Relaxed structures from a DFT study of interstitial H near the interface of monoclinic ZrO2(001) on amorphous SiO2

They can include metastable forms and reference structures, such as a clean host or a free molecule. Learned potentials proposed many of the starting structures, and made any amorphous part.

A periodic cell (HO178Si39Zr50, net moment 1 μB), relaxed in r2SCAN:
268
Lattice="11.5549 0 0 0.1303 11.6515 0 0 0 26.6745" pbc="T T T"
O 10.641 1.82 0.107
O 0.558 4.167 0.075
O 2.903 8.713 0.082
O 8.01 8.882 0.088
O 3.508 11.406 0.072
O 1.215 6.804 0.197
O 6.177 4.221 0.297
O 2.777 2.287 0.392
O 0.588 9.38 0.491
O 7.503 0.279 0.598
O 9.713 5.34 0.552
Zr 5.752 11.492 0.697
O 5.436 7.075 0.81
Zr 3.497 6.824 1.03
Zr 10.08 9.075 0.991
Zr 7.799 4.513 1.243
Zr 0.843 2.264 1.319
Zr 9.228 0.788 1.393
Zr 4.758 3.207 1.396
Zr 0.122 5.623 1.602
Zr 2.437 10.181 1.561
Zr 6.859 8.029 1.678
O 1.212 0.292 1.796
O 8.332 2.7 1.799
O 3.639 4.905 1.764
O 5.941 9.812 1.907
O 10.742 7.428 2.028
O 5.491 1.459 2.36
O 10.199 10.757 2.399
O 7.786 6.201 2.479
O 0.894 3.89 2.603
O 3.332 8.443 2.582
O 10.749 1.745 2.737
O 8.682 8.718 2.733
O 6.32 4.032 2.84
O 1.766 6.352 2.799
O 3.91 11.049 2.792
O 3.486 2.838 3.206
O 8.163 0.538 3.276
O 10.386 5.168 3.258
O 1.25 9.807 3.274
O 5.929 7.639 3.523
Zr 0.229 0.05 3.656
Zr 7.21 2.301 3.704
Zr 2.629 4.652 3.735
Zr 9.575 7.024 3.742
Zr 4.891 9.432 3.781
Zr 3.997 1.06 4.046
Zr 1.787 8.022 4.139
Zr 8.749 10.391 4.099
Zr 10.953 3.356 4.161
Zr 6.367 5.729 4.191
O 1.987 0.724 4.497
O 8.919 3.04 4.543
O 4.362 5.405 4.513
O 6.724 10.092 4.503
O 11.328 7.598 4.605
O 5.898 1.331 5.056
O 1.321 3.652 5.149
O 10.626 10.653 5.067
O 8.272 5.981 5.15
O 3.668 8.318 5.188
O 11.264 1.486 5.375
O 6.66 3.815 5.425
O 2.084 6.117 5.445
O 9.038 8.451 5.415
O 4.433 10.806 5.393
O 3.621 2.104 5.926
O 1.372 9.073 5.945
O 8.347 11.43 5.941
O 10.575 4.429 5.983
O 5.996 6.661 6.088
Zr 1.616 1.743 6.337
Zr 6.346 11.05 6.339
Zr 8.551 4.084 6.384
Zr 3.955 6.405 6.42
Zr 10.944 8.691 6.384
Zr 9.985 0.416 6.725
Zr 5.359 2.774 6.742
Zr 0.769 5.097 6.811
Zr 7.759 7.405 6.818
Zr 3.133 9.733 6.777
O 2.2 11.55 7.132
O 9.07 2.265 7.197
O 4.418 4.58 7.205
O 6.796 9.206 7.165
O 11.421 6.915 7.29
O 6.247 1.07 7.701
O 10.961 10.373 7.687
O 1.653 3.393 7.772
O 8.632 5.709 7.817
O 4.027 8.031 7.814
O 0.111 1.29 8.01
O 7.082 3.649 8.046
O 4.835 10.601 7.995
O 2.468 5.964 8.093
O 9.435 8.255 8.093
O 8.861 0.074 8.55
O 1.995 9.362 8.546
O 4.282 2.442 8.587
O 11.212 4.738 8.674
O 6.697 7.087 8.739
Zr 1.102 11.202 8.948
Zr 7.978 1.889 8.957
Zr 3.34 4.244 9.033
Zr 5.712 8.884 9.006
Zr 10.313 6.572 9.13
Zr 4.73 0.606 9.334
Zr 0.155 2.92 9.423
Zr 9.444 9.924 9.392
Zr 7.151 5.252 9.474
Zr 2.505 7.621 9.494
O 2.731 0.213 9.772
O 7.455 9.588 9.811
O 5.137 4.922 9.938
O 9.715 2.426 9.967
O 0.529 7.16 9.993
O 6.624 0.85 10.312
O 11.32 10.21 10.265
O 2.021 3.198 10.378
O 9.008 5.437 10.475
O 4.432 7.803 10.457
O 0.467 0.993 10.625
O 7.396 3.32 10.597
O 5.188 10.312 10.592
O 2.848 5.639 10.698
O 9.763 7.977 10.815
O 4.342 1.643 11.145
O 2.105 8.961 11.162
O 9.021 11.073 11.194
O 11.328 3.925 11.326
Zr 2.323 1.219 11.618
O 6.745 6.195 11.607
Zr 9.278 3.666 11.663
Zr 4.741 5.98 11.697
Zr 7.112 10.546 11.687
Zr 6.168 2.228 11.846
Zr 0.103 8.349 11.778
Zr 10.679 0.002 11.901
Zr 3.852 9.566 11.963
Zr 1.559 4.64 12.093
Zr 8.478 7.098 12.446
O 7.603 8.845 12.478
O 3.058 11.262 12.475
O 5.026 3.879 12.574
O 1.47 6.968 12.632
O 11.057 9.941 12.783
O 9.691 1.675 12.921
O 2.554 2.925 12.949
O 7.246 0.7 12.968
O 7.654 3.115 13.129
O 4.003 7.825 13.101
O 0.681 0.656 13.243
O 9.435 4.985 13.176
O 5.5 10.615 13.174
O 3.303 5.481 13.348
O 10.567 7.14 13.28
Si 4.022 3.119 13.618
O 4.772 1.607 13.717
Si 8.282 1.741 13.727
O 0.482 4.855 13.73
Si 2.719 6.968 13.653
Si 10.672 5.645 14.007
Si 5.04 0.054 14.317
O 1.577 9.898 14.342
O 8.154 6.995 14.462
Si 0.822 11.373 14.546
O 3.953 3.617 15.116
O 2.275 7.468 15.143
O 10.87 11.116 15.147
O 3.95 11.112 15.165
O 8.204 1.713 15.359
O 6.14 0.252 15.481
O 10.485 5.43 15.612
Si 1.597 8.867 15.608
O 9.037 9.202 15.651
O 1.518 0.379 15.805
Si 8.321 7.743 15.857
O 11.608 8.739 16.065
Si 10.43 9.871 16.094
Si 6.899 1.396 16.307
Si 2.912 11.182 16.377
O 6.859 7.935 16.518
O 5.989 2.736 16.558
Si 4.608 3.597 16.569
O 2.461 9.654 16.753
O 4.805 5.152 16.97
Si 10.354 5.917 17.135
O 9.14 6.981 17.071
O 3.476 2.961 17.531
O 0.189 6.601 17.617
O 10.295 10.443 17.588
O 3.408 0.29 17.657
O 7.237 0.779 17.77
O 4.641 7.74 17.755
Si 6.137 8.396 17.859
O 6.334 9.987 17.98
Si 4.228 6.197 18.059
O 10.107 4.755 18.292
O 2.651 6.061 18.28
Si 3.045 1.684 18.401
O 1.476 1.692 18.748
Si 7.075 11.186 18.783
Si 1.198 6.455 18.857
Si 10.117 10.712 19.152
O 6.715 7.785 19.272
O 4.984 5.75 19.443
O 10.764 0.425 19.536
O 8.51 10.795 19.45
O 3.969 1.791 19.724
Si 10.802 4.439 19.75
O 1.302 7.833 19.672
O 0.633 5.282 19.825
Si 0.359 1.492 19.912
O 5.994 11.537 19.944
O 11.138 2.896 20.047
O 10.817 9.519 20.003
Si 6.198 6.554 20.154
O 7.399 5.532 20.433
O 1.811 10.251 20.486
Si 0.716 9.04 20.552
Si 4.803 0.819 20.704
O 9.839 4.882 20.985
H 4.728 4.143 21.171
O 1.173 1.026 21.259
O 5.783 1.847 21.509
O 3.674 0.027 21.575
Si 8.397 5.09 21.628
O 5.528 6.974 21.594
Si 2.192 11.351 21.633
O 5.223 4.301 21.995
O 0.571 8.585 22.101
O 7.755 3.674 22.208
Si 6.323 2.997 22.455
Si 5.065 5.918 22.704
O 8.386 6.251 22.766
O 1.748 10.699 23.062
O 3.571 5.926 23.188
Si 0.766 9.431 23.474
O 6.065 2.532 23.949
O 6.118 5.803 23.887
O 10.886 9.922 23.995
Si 7.493 6.654 24.082
O 7.149 8.201 24.31
O 10.196 0.712 24.406
O 1.683 4.795 24.401
O 11.453 2.945 24.503
O 8.379 10.44 24.518
O 3.572 1.401 24.608
Si 3.201 5.219 24.65
O 1.359 8.485 24.638
O 10.741 5.446 24.809
O 4.127 3.901 24.856
Si 9.894 10.858 24.853
Si 4.79 2.439 24.963
Si 0.339 4.365 25.147
Si 11.246 1.56 25.282
Si 7.355 9.476 25.347
O 8.217 6.053 25.386
O 1.153 0.857 25.586
O 6.023 10.268 25.747
O 3.521 6.229 25.796
Si 9.778 6.225 25.851
Si 2.745 1.031 25.98
O 10.232 7.737 26.045
Si 1.401 8.293 26.248
O 5.274 1.877 26.4
O 10.042 10.831 26.466

A periodic cell (HO178Si39Zr50, charge -1), relaxed in r2SCAN:
268
Lattice="11.5549 0 0 0.1303 11.6515 0 0 0 26.6745" pbc="T T T"
O 0.531 4.12 0.034
O 10.561 1.843 0.077
O 2.845 8.724 0.051
O 7.994 8.957 0.109
O 3.452 11.441 0.079
O 1.169 6.807 0.229
O 6.199 4.232 0.306
O 2.79 2.312 0.526
O 9.72 5.33 0.523
O 0.561 9.392 0.525
O 7.46 0.269 0.655
O 5.449 7.107 0.746
Zr 5.673 11.516 0.724
Zr 3.518 6.842 0.949
Zr 10.052 9.09 0.986
Zr 0.771 2.252 1.211
Zr 7.818 4.528 1.234
Zr 9.166 0.785 1.385
Zr 4.751 3.239 1.376
Zr 2.405 10.19 1.522
Zr 0.121 5.63 1.581
Zr 6.856 8.049 1.65
O 1.178 0.321 1.78
O 8.357 2.711 1.813
O 3.641 4.949 1.762
O 5.928 9.812 1.926
O 10.725 7.421 2.039
O 5.494 1.49 2.381
O 10.186 10.789 2.422
O 0.9 3.818 2.545
O 7.79 6.224 2.46
O 3.295 8.458 2.558
O 10.886 1.766 2.745
O 8.675 8.733 2.735
O 3.91 11.074 2.745
O 6.336 4.057 2.836
O 1.706 6.33 2.826
O 3.542 2.886 3.238
O 10.382 5.158 3.235
O 8.174 0.567 3.301
O 1.245 9.829 3.279
O 5.906 7.639 3.495
Zr 0.198 0.014 3.669
Zr 7.189 2.324 3.705
Zr 2.634 4.663 3.719
Zr 9.565 7.036 3.73
Zr 4.871 9.435 3.752
Zr 3.993 1.077 4.023
Zr 1.776 8.015 4.129
Zr 8.727 10.396 4.102
Zr 10.934 3.39 4.156
Zr 6.359 5.745 4.171
O 1.944 0.79 4.423
O 8.921 3.059 4.529
O 4.354 5.421 4.504
O 6.706 10.097 4.494
O 11.317 7.6 4.603
O 5.886 1.332 5.051
O 1.296 3.671 5.119
O 8.263 5.982 5.136
O 10.614 10.645 5.067
O 3.655 8.32 5.17
O 11.236 1.482 5.36
O 6.653 3.811 5.409
O 2.082 6.126 5.443
O 9.027 8.454 5.403
O 4.404 10.816 5.358
O 3.604 2.09 5.917
O 1.361 9.07 5.932
O 8.334 11.414 5.949
O 10.566 4.444 5.977
O 5.992 6.665 6.075
Zr 1.595 1.752 6.315
Zr 6.323 11.052 6.324
Zr 8.537 4.093 6.378
Zr 3.952 6.409 6.412
Zr 10.933 8.69 6.379
Zr 9.97 0.421 6.728
Zr 5.346 2.775 6.729
Zr 0.767 5.108 6.806
Zr 7.752 7.408 6.81
Zr 3.124 9.733 6.759
O 6.781 9.204 7.141
O 2.168 11.547 7.074
O 9.051 2.266 7.168
O 4.413 4.582 7.186
O 11.424 6.924 7.284
O 6.241 1.071 7.681
O 1.649 3.395 7.744
O 10.954 10.373 7.676
O 8.631 5.712 7.807
O 4.024 8.034 7.795
O 0.104 1.298 7.986
O 7.072 3.659 8.024
O 4.823 10.605 7.963
O 2.47 5.963 8.087
O 9.431 8.258 8.075
O 2.002 9.372 8.534
O 8.875 0.089 8.555
O 4.282 2.45 8.563
O 11.217 4.749 8.658
O 6.698 7.093 8.727
Zr 7.973 1.9 8.945
Zr 1.098 11.211 8.926
Zr 3.345 4.248 9.029
Zr 5.711 8.889 8.991
Zr 10.314 6.581 9.124
Zr 4.73 0.611 9.313
Zr 0.157 2.929 9.408
Zr 9.453 9.922 9.39
Zr 7.15 5.256 9.47
Zr 2.517 7.624 9.489
O 2.725 0.237 9.719
O 7.455 9.607 9.777
O 9.715 2.462 9.92
O 5.142 4.914 9.927
O 0.541 7.15 9.978
O 11.34 10.217 10.243
O 6.625 0.853 10.282
O 2.026 3.203 10.353
O 4.447 7.808 10.432
O 9.015 5.451 10.464
O 0.463 1 10.598
O 7.396 3.325 10.564
O 5.186 10.319 10.565
O 2.865 5.642 10.698
O 9.774 7.988 10.786
O 4.341 1.658 11.101
O 2.122 8.935 11.153
O 9.039 11.047 11.189
O 11.339 3.931 11.305
Zr 2.325 1.224 11.593
Zr 9.289 3.681 11.642
O 6.753 6.174 11.597
Zr 4.75 5.959 11.712
Zr 7.114 10.55 11.667
Zr 6.164 2.231 11.823
Zr 0.124 8.319 11.771
Zr 10.836 11.631 11.893
Zr 3.876 9.547 11.951
Zr 1.568 4.635 12.1
Zr 8.488 7.097 12.45
O 7.586 8.834 12.431
O 3.077 11.254 12.404
O 5.031 3.869 12.592
O 1.496 6.947 12.639
O 9.716 1.687 12.835
O 11.085 9.91 12.752
O 7.269 0.708 12.895
O 2.566 2.917 12.922
O 7.67 3.12 13.065
O 4.044 7.772 13.052
O 0.727 0.655 13.2
O 9.447 4.966 13.188
O 10.582 7.111 13.228
O 5.487 10.597 13.158
O 3.316 5.449 13.362
Si 4.022 3.09 13.634
O 4.779 1.578 13.662
Si 8.312 1.747 13.651
O 0.482 4.833 13.719
Si 2.754 6.947 13.652
Si 10.683 5.64 14.019
Si 5.045 0.039 14.312
O 1.661 9.923 14.294
O 8.199 7.026 14.444
Si 0.891 11.39 14.524
O 3.908 3.497 15.149
O 2.353 7.489 15.124
O 10.923 11.116 15.059
O 3.984 11.154 15.226
O 8.269 1.743 15.261
O 6.232 0.23 15.368
O 10.542 5.489 15.626
Si 1.64 8.88 15.562
O 9.057 9.25 15.586
O 1.553 0.408 15.784
Si 8.358 7.788 15.847
O 11.626 8.688 15.878
Si 10.488 9.859 16.006
Si 6.982 1.371 16.214
Si 2.921 11.215 16.437
O 6.014 2.663 16.486
O 6.898 7.943 16.494
Si 4.611 3.512 16.6
O 2.435 9.676 16.738
O 4.785 5.09 16.907
O 9.213 7.066 17.045
Si 10.416 5.992 17.163
O 10.497 10.384 17.504
O 7.488 0.662 17.555
O 3.542 2.869 17.608
O 3.37 0.269 17.747
O 0.247 6.675 17.652
O 4.678 7.698 17.678
Si 6.158 8.371 17.853
O 6.333 9.97 17.946
Si 4.275 6.155 18.028
O 10.12 4.844 18.304
O 2.695 6.067 18.276
Si 3.097 1.646 18.59
Si 7.228 11.141 18.63
Si 1.262 6.468 18.9
O 1.539 1.712 18.953
H 6.284 2.585 19.14
Si 10.226 10.65 19.064
O 5.09 5.7 19.346
O 6.734 7.757 19.251
O 8.616 10.625 19.269
O 10.762 0.419 19.411
O 6.158 0.126 19.749
Si 10.813 4.472 19.763
O 0.682 5.251 19.8
O 1.376 7.811 19.769
O 4.064 1.747 19.861
O 10.857 9.447 19.933
Si 0.289 1.488 19.987
O 11.036 2.901 19.986
Si 5.66 1.624 20.069
Si 6.23 6.509 20.149
O 7.486 5.554 20.456
Si 0.718 9.023 20.622
O 1.708 10.275 20.679
O 9.919 4.991 21.024
O 0.826 1.004 21.416
O 6.251 1.943 21.526
O 5.52 6.926 21.555
Si 8.472 5.193 21.687
Si 2.036 11.428 21.865
O 3.372 0.167 22.043
O 5.368 4.314 22.105
O 0.395 8.503 22.136
O 7.922 3.843 22.437
Si 6.438 3.166 22.52
Si 5.109 5.815 22.659
O 8.417 6.426 22.767
O 3.601 5.875 23.178
O 1.298 10.737 23.225
Si 0.511 9.368 23.499
O 6.078 6.011 23.941
O 6.123 2.544 23.991
Si 7.481 6.771 24.061
O 10.582 9.714 24.074
O 7.208 8.332 24.327
O 10.252 0.642 24.376
O 1.712 4.699 24.398
O 11.312 2.992 24.461
Si 3.227 5.194 24.605
O 8.23 10.67 24.637
O 3.549 1.491 24.662
O 1.175 8.431 24.66
O 10.785 5.523 24.808
Si 4.836 2.462 24.944
Si 9.804 10.858 24.874
O 4.178 3.937 25.003
Si 0.325 4.372 25.094
Si 11.185 1.602 25.234
O 8.214 6.132 25.371
Si 7.295 9.569 25.377
O 1.13 1.107 25.74
O 3.426 6.24 25.772
Si 9.765 6.248 25.829
O 5.93 10.268 25.841
Si 2.768 1.124 26.019
O 10.22 7.746 26.115
Si 1.33 8.29 26.242
O 5.259 1.875 26.427
O 10.008 10.865 26.498

A periodic cell (HO178Si39Zr50, charge +1), relaxed in HSE06:
268
Lattice="11.5549 0 0 0.1303 11.6515 0 0 0 26.6745" pbc="T T T"
O 10.614 1.838 0.146
O 0.553 4.123 0.085
O 2.894 8.713 0.127
O 8.014 8.884 0.118
O 3.501 11.425 0.101
O 1.192 6.808 0.226
O 6.242 4.203 0.352
O 2.797 2.308 0.517
O 0.594 9.386 0.528
O 7.509 0.28 0.648
O 9.735 5.348 0.557
Zr 5.754 11.489 0.717
O 5.45 7.098 0.825
Zr 3.534 6.838 1.044
Zr 10.089 9.078 1.012
Zr 0.809 2.253 1.279
Zr 7.843 4.512 1.294
Zr 9.194 0.789 1.44
Zr 4.8 3.227 1.449
Zr 0.147 5.639 1.626
Zr 2.44 10.189 1.587
Zr 6.869 8.04 1.705
O 1.226 0.329 1.815
O 3.68 4.928 1.797
O 8.393 2.702 1.853
O 5.937 9.815 1.918
O 10.742 7.416 2.043
O 5.508 1.464 2.388
O 10.202 10.784 2.428
O 7.798 6.213 2.496
O 0.919 3.82 2.582
O 3.317 8.449 2.607
O 8.704 8.726 2.746
O 10.927 1.756 2.785
O 1.755 6.326 2.823
O 3.915 11.05 2.807
O 6.366 4.031 2.872
O 8.199 0.56 3.314
O 3.567 2.874 3.262
O 10.422 5.167 3.26
O 1.265 9.826 3.294
O 5.939 7.649 3.531
Zr 0.229 0.01 3.705
Zr 7.222 2.311 3.749
Zr 2.659 4.655 3.75
Zr 9.586 7.034 3.758
Zr 4.895 9.434 3.793
Zr 4.008 1.067 4.061
Zr 8.747 10.39 4.129
Zr 10.954 3.39 4.2
Zr 6.378 5.742 4.215
Zr 1.796 8.013 4.169
O 1.964 0.785 4.452
O 4.375 5.423 4.519
O 6.728 10.107 4.503
O 8.943 3.058 4.553
O 11.336 7.611 4.605
O 5.901 1.34 5.065
O 1.314 3.676 5.141
O 10.627 10.659 5.074
O 8.281 5.991 5.153
O 3.67 8.332 5.194
O 11.266 1.481 5.385
O 6.683 3.807 5.435
O 2.107 6.124 5.444
O 9.057 8.451 5.413
O 4.442 10.81 5.386
O 3.624 2.076 5.935
O 1.379 9.061 5.945
O 10.584 4.433 5.993
O 8.354 11.411 5.954
O 6.009 6.656 6.089
Zr 1.616 1.748 6.34
Zr 6.349 11.049 6.345
Zr 8.557 4.089 6.403
Zr 3.968 6.408 6.427
Zr 10.954 8.686 6.396
Zr 9.985 0.424 6.747
Zr 5.359 2.776 6.754
Zr 0.784 5.107 6.827
Zr 7.767 7.41 6.83
Zr 3.14 9.738 6.785
O 6.795 9.203 7.149
O 2.179 11.544 7.089
O 9.064 2.263 7.185
O 4.417 4.576 7.188
O 11.425 6.914 7.281
O 6.246 1.069 7.692
O 10.959 10.373 7.676
O 1.656 3.393 7.756
O 8.633 5.713 7.81
O 4.029 8.034 7.804
O 0.123 1.291 8.002
O 7.097 3.65 8.04
O 4.845 10.6 7.977
O 2.485 5.96 8.078
O 9.45 8.254 8.084
O 2.017 9.379 8.537
O 8.883 0.087 8.553
O 4.305 2.455 8.578
O 11.237 4.747 8.662
O 6.716 7.096 8.724
Zr 1.109 11.209 8.933
Zr 7.985 1.895 8.954
Zr 3.353 4.247 9.024
Zr 5.724 8.884 8.993
Zr 10.322 6.571 9.126
Zr 4.739 0.61 9.324
Zr 0.161 2.927 9.421
Zr 9.452 9.927 9.39
Zr 7.16 5.258 9.474
Zr 2.512 7.626 9.488
O 2.734 0.248 9.719
O 7.463 9.605 9.782
O 9.721 2.446 9.934
O 5.147 4.935 9.911
O 0.539 7.168 9.965
O 11.33 10.229 10.236
O 6.631 0.862 10.293
O 2.027 3.212 10.355
O 9.018 5.428 10.446
O 4.442 7.811 10.428
O 0.483 0.996 10.611
O 7.409 3.32 10.577
O 5.2 10.309 10.566
O 2.865 5.641 10.674
O 9.783 7.968 10.793
O 4.353 1.636 11.114
O 2.123 8.929 11.139
O 9.038 11.048 11.184
O 11.336 3.916 11.299
Zr 2.342 1.218 11.588
Zr 9.289 3.663 11.641
O 6.753 6.194 11.575
Zr 4.751 5.978 11.669
Zr 7.125 10.545 11.663
Zr 6.177 2.229 11.828
Zr 0.114 8.328 11.759
Zr 3.869 9.553 11.933
Zr 10.833 11.636 11.885
Zr 1.569 4.635 12.072
Zr 8.477 7.103 12.447
O 7.6 8.84 12.435
O 3.048 11.239 12.392
O 5.04 3.883 12.536
O 1.472 6.945 12.606
O 11.091 9.924 12.741
O 7.245 0.696 12.932
O 9.694 1.654 12.881
O 2.573 2.923 12.914
O 4.011 7.798 13.047
O 7.674 3.099 13.088
O 9.432 4.985 13.144
O 5.495 10.62 13.137
O 0.682 0.63 13.228
O 10.566 7.126 13.246
O 3.31 5.463 13.307
Si 4.037 3.133 13.589
Si 2.729 6.952 13.617
O 4.796 1.621 13.666
Si 8.291 1.726 13.696
O 0.477 4.84 13.682
Si 10.674 5.632 13.977
Si 5.05 0.069 14.278
O 1.593 9.886 14.317
O 8.149 7.005 14.441
Si 0.817 11.345 14.531
O 3.983 3.617 15.089
O 2.302 7.46 15.101
O 10.87 11.069 15.127
O 3.935 11.176 15.113
O 8.204 1.704 15.323
O 6.145 0.253 15.443
O 10.507 5.416 15.581
Si 1.634 8.857 15.582
O 9.076 9.149 15.674
O 1.495 0.349 15.798
Si 8.324 7.711 15.859
O 0.103 8.726 16.066
Si 10.462 9.835 16.102
Si 6.904 1.387 16.282
Si 2.917 11.183 16.343
O 5.999 2.726 16.54
O 6.87 7.931 16.522
Si 4.615 3.582 16.554
O 2.523 9.64 16.703
O 4.79 5.131 16.978
Si 10.354 5.868 17.116
O 9.118 6.902 17.051
O 3.481 2.93 17.498
O 3.398 0.277 17.634
O 0.168 6.575 17.619
O 10.336 10.409 17.593
O 7.235 0.755 17.736
O 4.646 7.717 17.746
Si 6.136 8.379 17.861
O 6.33 9.968 17.995
Si 4.213 6.183 18.06
O 10.119 4.696 18.262
O 2.636 6.067 18.281
Si 3.046 1.667 18.382
O 1.483 1.686 18.745
Si 7.082 11.177 18.769
Si 1.177 6.435 18.858
Si 10.129 10.699 19.149
O 6.704 7.762 19.273
O 4.958 5.74 19.449
O 8.521 10.791 19.424
O 10.775 0.411 19.525
O 3.973 1.766 19.702
Si 10.794 4.404 19.731
O 1.261 7.801 19.695
O 0.617 5.255 19.818
Si 0.367 1.474 19.904
O 6.02 11.548 19.941
O 10.812 9.518 20.031
O 11.142 2.871 20.056
Si 6.173 6.54 20.153
O 7.363 5.509 20.44
O 1.817 10.207 20.508
Si 0.702 9.017 20.573
Si 4.806 0.807 20.691
O 9.81 4.853 20.95
O 1.179 0.995 21.247
H 4.725 4.148 21.195
O 5.757 1.845 21.519
O 3.679 0.008 21.562
Si 8.382 5.074 21.612
O 5.506 6.964 21.595
Si 2.199 11.326 21.628
O 5.212 4.296 22.024
O 0.56 8.579 22.13
O 7.741 3.666 22.218
Si 6.312 2.986 22.46
Si 5.069 5.917 22.718
O 8.388 6.245 22.745
O 1.755 10.696 23.071
O 3.583 5.917 23.231
Si 0.777 9.431 23.49
O 6.131 5.83 23.893
O 6.055 2.52 23.959
O 10.908 9.931 24.036
Si 7.517 6.663 24.066
O 7.173 8.208 24.327
O 10.206 0.707 24.442
O 1.723 4.713 24.436
O 11.359 2.986 24.514
O 8.393 10.442 24.553
O 3.552 1.459 24.673
Si 3.22 5.213 24.684
O 1.366 8.5 24.672
O 10.812 5.515 24.841
O 4.182 3.935 24.944
Si 9.906 10.85 24.888
Si 4.809 2.459 25
Si 0.345 4.373 25.156
Si 11.202 1.607 25.303
O 8.261 6.065 25.358
Si 7.369 9.473 25.37
O 1.147 1.044 25.727
O 3.48 6.24 25.832
O 6.048 10.282 25.784
Si 9.799 6.249 25.863
Si 2.773 1.092 26.062
O 10.233 7.762 26.087
Si 1.397 8.296 26.276
O 5.27 1.882 26.442
O 10.042 10.834 26.503
